Relaxed structures: R-3m CaCN2(01-12) on C2/c BiVO4(010)

4 cells of CaCN2(01-12) on 3 of BiVO4(010), with [2-1-10] along [102]; the film is strained by +0.8% and −1.4% in the plane and +1.0% along its normal. The learned potential PET-MAD placed the film on the substrate, for up to three pairs of terminations. DFT then relaxed up to 6 Å on each side of the interface, with the rest of the substrate held and the rest of the film rigid, and the same atoms of each slab alone.

The interface (24 Bi, 28 C, 28 Ca, 56 N, 96 O and 24 V atoms), relaxed in r2SCAN+rVV10:
256
Lattice="5.112 5.1177 0 -10.2192 5.1177 0 0 0 56" pbc="T T F"
O -4.593 3.979 6.89
O 0.517 3.979 6.89
O -8.202 6.263 6.885
O -3.092 6.263 6.885
O 2.019 6.263 6.885
O -4.592 9.097 6.89
V -8.943 5.119 7.827
V -3.833 5.119 7.827
V 1.277 5.119 7.827
Bi -1.269 2.562 7.861
Bi -6.378 7.68 7.861
Bi -1.268 7.68 7.861
O -0.035 0.831 8.733
O -7.614 4.291 8.713
O -2.504 4.291 8.713
O 2.606 4.291 8.713
O -5.144 5.949 8.733
O -0.033 5.949 8.733
O -2.525 1.801 9.672
O -5.131 3.322 9.666
O -0.02 3.321 9.666
O -7.634 6.919 9.672
O -2.524 6.919 9.672
O -5.129 8.439 9.666
V -3.831 2.558 10.568
V 1.279 2.558 10.568
Bi -6.384 5.117 10.57
Bi -1.274 5.117 10.57
Bi 3.837 5.117 10.57
V -3.83 7.675 10.568
O 0.594 1.327 11.514
O -3.151 3.794 11.508
O 1.96 3.794 11.508
O -4.515 6.445 11.514
O 0.595 6.445 11.514
O -3.149 8.912 11.508
O -1.99 1.288 12.616
O -5.674 3.829 12.616
O -0.564 3.829 12.616
O -7.099 6.406 12.616
O -1.988 6.406 12.616
O -5.672 8.947 12.616
V -1.277 2.559 13.538
Bi -8.942 5.118 13.533
Bi -3.831 5.118 13.533
Bi 1.279 5.118 13.533
V -6.386 7.677 13.538
V -1.275 7.677 13.538
O 0 1.835 14.454
O -2.554 3.282 14.454
O 2.557 3.282 14.454
O -5.109 6.953 14.454
O 0.002 6.953 14.454
O -2.552 8.4 14.454
O -5.109 4.394 15.492
O 0.001 4.394 15.492
O -7.663 5.841 15.492
O -2.553 5.841 15.492
O 2.557 5.841 15.492
O -5.108 9.512 15.492
Bi -3.832 2.559 16.413
Bi 1.278 2.559 16.413
V -6.386 5.118 16.408
V -1.276 5.118 16.408
V 3.834 5.118 16.408
Bi -3.83 7.677 16.413
O -0.564 1.271 17.33
O -7.1 3.847 17.33
O -1.989 3.847 17.33
O 3.121 3.847 17.33
O -5.673 6.388 17.33
O -0.563 6.388 17.33
O -4.544 3.847 18.398
O 0.566 3.847 18.398
O -8.228 6.388 18.398
O -3.118 6.388 18.398
O 1.992 6.388 18.398
O -4.543 8.965 18.398
Bi -1.277 2.559 19.315
V -8.942 5.118 19.32
V -3.831 5.118 19.32
V 1.279 5.118 19.32
Bi -6.386 7.677 19.315
Bi -1.275 7.677 19.315
O 0.001 0.724 20.236
O -7.665 4.394 20.236
O -2.554 4.394 20.236
O 2.556 4.394 20.236
O -5.108 5.841 20.236
O 0.002 5.841 20.236
O -2.555 1.835 21.274
O -5.109 3.282 21.274
O 0.001 3.282 21.274
O -7.664 6.953 21.274
O -2.553 6.953 21.274
O -5.107 8.4 21.274
V -3.832 2.559 22.191
V 1.278 2.559 22.191
Bi -6.386 5.118 22.196
Bi -1.276 5.118 22.196
Bi 3.834 5.118 22.196
V -3.83 7.676 22.191
O 0.565 1.288 23.112
O -3.119 3.83 23.112
O 1.992 3.83 23.112
O -4.543 6.406 23.112
O 0.567 6.406 23.112
O -3.117 8.947 23.112
O -5.686 3.811 24.184
O -7.128 6.417 24.169
O -1.969 6.453 24.154
O -5.714 8.886 24.192
O -1.955 1.302 24.252
O -0.556 3.834 24.255
Bi -8.893 5.064 25.104
Bi 1.285 5.179 25.09
V -6.407 7.648 25.124
V -1.257 7.67 25.119
V -1.246 2.566 25.174
Bi -3.84 5.126 25.164
O -5.111 6.916 25.975
O 0.081 6.963 25.986
O -2.519 8.474 26.015
O 0.043 1.846 26.117
O -2.502 3.284 26.094
O 2.562 3.376 26.069
O -2.425 5.942 26.824
O -7.674 5.991 26.865
O -5.017 4.406 27.085
O -4.986 9.373 27.103
O 0.073 4.395 27.18
O 2.666 5.951 27.176
Bi 1.357 2.61 27.804
V -6.395 5.2 27.83
V -1.324 5.197 27.906
Bi -3.731 2.49 28.019
V 3.964 5.11 28.012
Bi -3.792 7.78 28.064
O -7.258 4.082 28.754
O -2.295 4.137 28.835
O -5.82 6.43 28.798
O 3.215 3.936 28.942
O -0.748 6.463 28.855
O -0.236 1.023 28.981
N -3.142 1.774 30.383
N -4.278 8.242 30.44
C 2.757 6.123 30.959
C -3.533 7.429 31.009
Ca -6.65 7.928 31.046
Ca -9.33 5.481 31.108
Ca -2.801 4.126 31.178
N -0.474 4.408 31.184
Ca -0.351 6.74 31.166
C 0.374 3.551 31.267
N -6.981 5.601 31.349
N 1.236 2.672 31.383
N -5.156 3.969 31.434
C -6.081 4.793 31.366
N -2.8 6.611 31.531
N 3.521 5.383 31.554
N -9.233 5.304 33.544
N -6.542 7.955 33.518
N -2.781 4.057 33.595
N -0.212 6.657 33.59
Ca 1.274 2.589 33.944
C -1.956 3.268 34.041
Ca -5.179 3.93 33.97
C -8.407 4.527 34.008
Ca 3.743 5.199 33.984
C 0.57 5.825 34.038
Ca -2.603 6.458 34.013
C -5.771 7.138 34.004
N -1.13 2.472 34.478
N 1.358 4.995 34.483
N -4.995 6.315 34.486
N -2.465 8.865 34.472
N 1.444 2.357 36.374
N -4.943 3.637 36.374
N 4 4.916 36.374
N -2.387 6.195 36.374
Ca -0.931 2.267 36.918
C -4.123 2.91 36.921
Ca 1.625 4.826 36.918
C -1.567 5.469 36.921
Ca -4.763 6.106 36.918
C -7.955 6.748 36.921
Ca -2.206 8.665 36.918
C -5.399 9.307 36.921
N -3.302 2.182 37.467
N -0.746 4.741 37.467
N -7.133 6.021 37.467
N -4.577 8.579 37.467
N -0.724 1.97 39.323
N 1.832 4.529 39.323
N -4.556 5.808 39.323
N -2 8.367 39.323
C 0.096 1.243 39.871
Ca -3.099 1.88 39.868
C 2.652 3.802 39.871
Ca -0.543 4.439 39.868
C -3.736 5.081 39.871
Ca -6.931 5.718 39.868
C -1.179 7.64 39.871
Ca -4.375 8.277 39.868
N -2.914 4.354 40.417
N -9.302 5.633 40.417
N -0.358 6.912 40.417
N -6.746 8.192 40.417
N -2.893 1.582 42.273
N -0.336 4.141 42.273
N -6.724 5.42 42.273
N -4.168 7.979 42.273
C 0.484 3.414 42.821
Ca -2.712 4.051 42.818
C -5.904 4.694 42.821
Ca -9.099 5.331 42.818
C 3.04 5.973 42.821
Ca -0.156 6.61 42.818
C -3.348 7.252 42.821
Ca -6.543 7.889 42.818
N 1.305 2.687 43.367
N -5.082 3.966 43.367
N 3.861 5.245 43.367
N -2.526 6.525 43.367
N -2.456 3.84 45.266
N -8.843 5.119 45.266
N 0.1 6.399 45.266
N -6.287 7.678 45.266
C -1.653 3.042 45.738
C -8.041 4.322 45.738
C 0.903 5.601 45.738
C -5.484 6.881 45.738
Ca 1.541 2.403 45.795
Ca -4.846 3.682 45.795
Ca 4.097 4.962 45.795
Ca -2.29 6.241 45.795
N -0.852 2.245 46.209
N 1.704 4.803 46.209
N -4.684 6.083 46.209
N -2.128 8.642 46.209
N 1.68 2.264 48.309
N -4.707 3.544 48.309
N 4.237 4.823 48.309
N -2.151 6.103 48.309
Ca -0.725 2.118 48.609
Ca 1.831 4.677 48.609
Ca -4.556 5.956 48.609
Ca -2 8.515 48.609
C -3.872 2.713 48.695
C -1.315 5.272 48.695
C -7.703 6.551 48.695
C -5.147 9.11 48.695
N -3.052 1.889 49.051
N -0.496 4.448 49.051
N -6.883 5.728 49.051
N -4.327 8.286 49.051

The strained slab of R-3m CaCN2(01-12) alone (28 C, 28 Ca and 56 N atoms), relaxed in r2SCAN+rVV10:
112
Lattice="5.112 5.1177 0 -10.2192 5.1177 0 0 0 32" pbc="T T F"
N -3.097 1.833 6.882
N -0.541 4.392 6.883
N -6.928 5.672 6.883
N -4.372 8.231 6.883
C 0.283 3.564 7.229
C -6.105 4.843 7.229
C 2.838 6.123 7.228
C -3.549 7.402 7.228
Ca -2.866 4.158 7.285
Ca -9.254 5.438 7.285
Ca -0.31 6.717 7.285
Ca -6.697 7.997 7.285
N 1.119 2.724 7.59
N -5.269 4.003 7.59
N 3.675 5.283 7.59
N -2.713 6.562 7.59
N -2.762 4.053 9.681
N -9.149 5.332 9.681
N -0.206 6.612 9.681
N -6.593 7.891 9.681
Ca 1.231 2.613 10.088
C -1.96 3.25 10.147
Ca -5.157 3.892 10.088
C -8.348 4.529 10.147
Ca 3.787 5.172 10.088
C 0.596 5.809 10.147
Ca -2.601 6.451 10.088
C -5.792 7.088 10.147
N -1.156 2.445 10.608
N 1.4 5.004 10.608
N -4.988 6.283 10.608
N -2.432 8.842 10.608
N 1.464 2.333 12.503
N -4.924 3.613 12.503
N 4.02 4.892 12.503
N -2.368 6.172 12.503
Ca -0.911 2.244 13.048
Ca 1.645 4.802 13.048
Ca -4.743 6.082 13.048
Ca -2.187 8.641 13.048
C -4.104 2.886 13.051
C -1.548 5.445 13.051
C -7.935 6.724 13.051
C -5.379 9.283 13.051
N -3.282 2.159 13.597
N -0.726 4.717 13.597
N -7.114 5.997 13.597
N -4.558 8.556 13.597
N -0.705 1.946 15.453
N 1.851 4.505 15.453
N -4.536 5.784 15.453
N -1.98 8.343 15.453
C 0.116 1.219 16.001
Ca -3.08 1.856 15.997
C 2.672 3.778 16.001
Ca -0.524 4.415 15.997
C -3.716 5.057 16.001
Ca -6.911 5.694 15.997
C -1.16 7.616 16.001
Ca -4.355 8.253 15.997
N -2.895 4.33 16.546
N -9.282 5.609 16.546
N -0.339 6.889 16.546
N -6.726 8.168 16.546
N -2.873 1.558 18.402
N -0.317 4.117 18.402
N -6.705 5.397 18.402
N -4.149 7.955 18.402
Ca -2.692 4.027 18.947
Ca -9.08 5.307 18.947
Ca -0.136 6.586 18.947
Ca -6.524 7.866 18.947
C 0.503 3.39 18.95
C -5.884 4.67 18.95
C 3.059 5.949 18.95
C -3.328 7.229 18.95
N 1.325 2.663 19.496
N -5.063 3.942 19.496
N 3.881 5.222 19.496
N -2.507 6.501 19.496
N -2.436 3.816 21.395
N -8.824 5.096 21.395
N 0.12 6.375 21.395
N -6.268 7.654 21.395
Ca 1.561 2.379 21.925
C -1.633 3.018 21.868
Ca -4.827 3.658 21.925
C -8.021 4.298 21.868
Ca 4.117 4.938 21.925
C 0.923 5.577 21.868
Ca -2.271 6.217 21.925
C -5.465 6.857 21.868
N -0.833 2.221 22.338
N 1.723 4.78 22.338
N -4.664 6.059 22.338
N -2.108 8.618 22.338
N 1.7 2.241 24.439
N -4.688 3.52 24.439
N 4.256 4.8 24.439
N -2.132 6.079 24.439
Ca -0.705 2.094 24.738
Ca 1.851 4.653 24.738
Ca -4.537 5.932 24.738
Ca -1.981 8.491 24.738
C -3.852 2.689 24.824
C -1.296 5.248 24.824
C -7.684 6.527 24.824
C -5.128 9.086 24.824
N -3.032 1.865 25.181
N -0.476 4.424 25.181
N -6.864 5.704 25.181
N -4.308 8.262 25.181

The interface (24 Bi, 28 C, 28 Ca, 56 N, 96 O and 24 V atoms), relaxed in r2SCAN+rVV10:
256
Lattice="5.112 5.1177 0 -10.2192 5.1177 0 0 0 56" pbc="T T F"
O -2.704 1.825 6.845
O -7.813 6.943 6.845
O -2.702 6.943 6.845
O -4.987 3.328 6.874
O 0.123 3.328 6.874
O -4.986 8.445 6.874
V -3.836 2.559 7.8
V 1.275 2.559 7.8
Bi -6.378 5.098 7.831
Bi -1.267 5.098 7.831
Bi 3.843 5.098 7.831
V -3.834 7.677 7.8
O 0.452 1.229 8.686
O -3 3.873 8.697
O 2.111 3.873 8.697
O -4.657 6.346 8.686
O 0.453 6.346 8.686
O -2.998 8.99 8.697
O -2.035 1.259 9.643
O -5.629 3.86 9.643
O -0.518 3.86 9.643
O -7.144 6.377 9.643
O -2.034 6.377 9.643
O -5.627 8.977 9.643
V -1.28 2.558 10.542
Bi -8.939 5.119 10.546
Bi -3.829 5.119 10.546
Bi 1.282 5.119 10.546
V -6.389 7.675 10.542
V -1.278 7.675 10.542
O -0.042 1.871 11.482
O -2.513 3.245 11.487
O 2.597 3.245 11.487
O -5.151 6.989 11.482
O -0.04 6.989 11.482
O -2.512 8.363 11.487
O -5.109 4.394 12.574
O 0.001 4.394 12.574
O -7.663 5.841 12.574
O -2.553 5.841 12.574
O 2.557 5.841 12.574
O -5.108 9.512 12.574
Bi -3.832 2.559 13.495
Bi 1.278 2.559 13.495
V -6.386 5.118 13.49
V -1.276 5.118 13.49
V 3.834 5.118 13.49
Bi -3.83 7.677 13.495
O -0.564 1.271 14.412
O -7.1 3.847 14.412
O -1.989 3.847 14.412
O 3.121 3.847 14.412
O -5.673 6.388 14.412
O -0.563 6.388 14.412
O -4.544 3.847 15.48
O 0.566 3.847 15.48
O -8.228 6.388 15.48
O -3.118 6.388 15.48
O 1.992 6.388 15.48
O -4.543 8.965 15.48
Bi -1.277 2.559 16.397
V -8.942 5.118 16.402
V -3.831 5.118 16.402
V 1.279 5.118 16.402
Bi -6.386 7.677 16.397
Bi -1.275 7.677 16.397
O 0.001 0.724 17.318
O -7.665 4.394 17.318
O -2.554 4.394 17.318
O 2.556 4.394 17.318
O -5.108 5.841 17.318
O 0.002 5.841 17.318
O -2.555 1.835 18.356
O -5.109 3.282 18.356
O 0.001 3.282 18.356
O -7.664 6.953 18.356
O -2.553 6.953 18.356
O -5.107 8.4 18.356
V -3.832 2.559 19.272
V 1.278 2.559 19.272
Bi -6.386 5.118 19.277
Bi -1.276 5.118 19.277
Bi 3.834 5.118 19.277
V -3.83 7.676 19.272
O 0.565 1.288 20.194
O -3.119 3.83 20.194
O 1.992 3.83 20.194
O -4.543 6.406 20.194
O 0.567 6.406 20.194
O -3.117 8.947 20.194
O -1.99 1.288 21.262
O -5.674 3.829 21.262
O -0.564 3.829 21.262
O -7.099 6.406 21.262
O -1.988 6.406 21.262
O -5.672 8.947 21.262
V -1.277 2.559 22.184
Bi -8.942 5.118 22.179
Bi -3.831 5.118 22.179
Bi 1.279 5.118 22.179
V -6.386 7.677 22.184
V -1.275 7.677 22.184
O 0 1.835 23.1
O -2.554 3.282 23.1
O 2.557 3.282 23.1
O -5.109 6.953 23.1
O 0.002 6.953 23.1
O -2.552 8.4 23.1
O 0.013 4.387 24.144
O -5.167 4.445 24.17
O -7.646 5.842 24.154
O -2.493 5.791 24.198
O 2.605 5.828 24.154
O -5.123 9.519 24.18
Bi 1.287 2.562 25.034
Bi -3.939 2.623 25.135
V -1.228 5.093 25.105
V 3.833 5.12 25.077
V -6.408 5.152 25.123
Bi -3.75 7.67 25.144
O -0.542 1.287 26.019
O -1.983 3.765 26.006
O -7.168 3.912 25.995
O 3.038 3.885 26.013
O -0.499 6.331 26.008
O -5.697 6.531 25.998
O -4.642 4.025 26.868
O -4.645 8.883 26.948
O 0.482 3.837 27
O -8.162 6.407 27.04
O 2.004 6.547 27.035
O -2.986 6.396 27.117
Bi -1.299 2.588 27.731
Bi -6.394 7.651 27.774
V -8.976 5.067 27.862
V -3.862 5.118 27.924
V 1.231 5.18 27.867
Bi -1.359 7.594 28.478
O 0.074 0.605 28.79
O -2.785 4.16 28.815
O 2.381 4.537 28.846
O -5.109 5.989 28.783
O -7.869 4.254 28.893
O 0.113 5.812 28.996
N -2.552 6.723 30.319
N -5.525 3.681 30.506
N 0.945 2.745 30.942
C -1.916 5.865 30.963
C -4.632 3.031 31.054
Ca 1.253 5.077 31.077
Ca -5.114 6.211 31.072
C 1.823 1.95 31.217
Ca -2.773 9.057 31.167
Ca -1.345 2.542 31.342
C 4.355 4.404 31.402
N 3.583 5.336 31.399
N -7.507 6.261 31.521
N -5.068 8.57 31.466
N -3.743 2.393 31.596
N -1.322 5.026 31.604
N -5.037 6.174 33.518
N 1.273 4.944 33.602
N -2.529 8.795 33.559
N -1.227 2.456 33.712
C -4.253 5.391 34.046
Ca -7.449 6.086 34.008
Ca -4.935 8.602 33.995
C -0.427 1.615 34.109
Ca -3.621 2.202 34.052
C 2.085 4.151 34.061
Ca -1.078 4.833 34.06
C -1.722 8.012 34.052
N 0.374 0.774 34.506
N 2.903 3.355 34.522
N -0.916 7.228 34.544
N -3.463 4.607 34.559
N -3.411 1.966 36.426
N -0.855 4.525 36.426
N -7.242 5.805 36.426
N -4.686 8.364 36.426
C -0.034 3.799 36.974
Ca -3.23 4.436 36.971
C -6.422 5.078 36.974
Ca -9.617 5.715 36.971
C 2.522 6.357 36.974
Ca -0.674 6.995 36.971
C -3.866 7.637 36.974
Ca -7.061 8.274 36.971
N 0.787 3.071 37.519
N -5.601 4.351 37.519
N 3.343 5.63 37.519
N -3.045 6.909 37.519
N -3.023 4.138 39.375
N -9.411 5.417 39.375
N -0.467 6.697 39.375
N -6.854 7.976 39.375
Ca 0.99 2.769 39.92
C -2.203 3.411 39.923
Ca -5.398 4.048 39.92
C -8.59 4.691 39.923
Ca 3.546 5.327 39.92
C 0.353 5.97 39.923
Ca -2.842 6.607 39.92
C -6.034 7.249 39.923
N -1.381 2.683 40.469
N -7.769 3.963 40.469
N 1.175 5.242 40.469
N -5.213 6.522 40.469
N 1.196 2.471 42.325
N -5.191 3.75 42.325
N 3.752 5.03 42.325
N -2.635 6.309 42.325
Ca -1.179 2.381 42.87
C -4.371 3.023 42.873
Ca 1.377 4.94 42.87
C -1.815 5.582 42.873
Ca -5.01 6.219 42.87
C -8.203 6.862 42.873
Ca -2.454 8.778 42.87
C -5.647 9.421 42.873
N -3.55 2.296 43.419
N -0.994 4.855 43.419
N -7.381 6.134 43.419
N -4.825 8.693 43.419
N -0.923 2.17 45.318
N 1.633 4.729 45.318
N -4.755 6.008 45.318
N -2.198 8.567 45.318
C -0.12 1.372 45.791
Ca -3.313 2.012 45.847
C 2.436 3.931 45.791
Ca -0.757 4.571 45.847
C -3.952 5.21 45.791
Ca -7.145 5.85 45.847
C -1.396 7.769 45.791
Ca -4.589 8.409 45.847
N -3.151 4.413 46.261
N -9.539 5.692 46.261
N -0.595 6.972 46.261
N -6.982 8.251 46.261
N -3.174 1.874 48.362
N -0.618 4.433 48.362
N -7.006 5.712 48.362
N -4.45 8.271 48.362
C 0.217 3.602 48.747
Ca -3.024 4.286 48.661
C -6.17 4.881 48.747
Ca -9.411 5.565 48.661
C 2.773 6.161 48.747
Ca -0.468 6.845 48.661
C -3.614 7.44 48.747
Ca -6.855 8.124 48.661
N 1.037 2.778 49.103
N -5.35 4.057 49.103
N 3.593 5.337 49.103
N -2.794 6.616 49.103
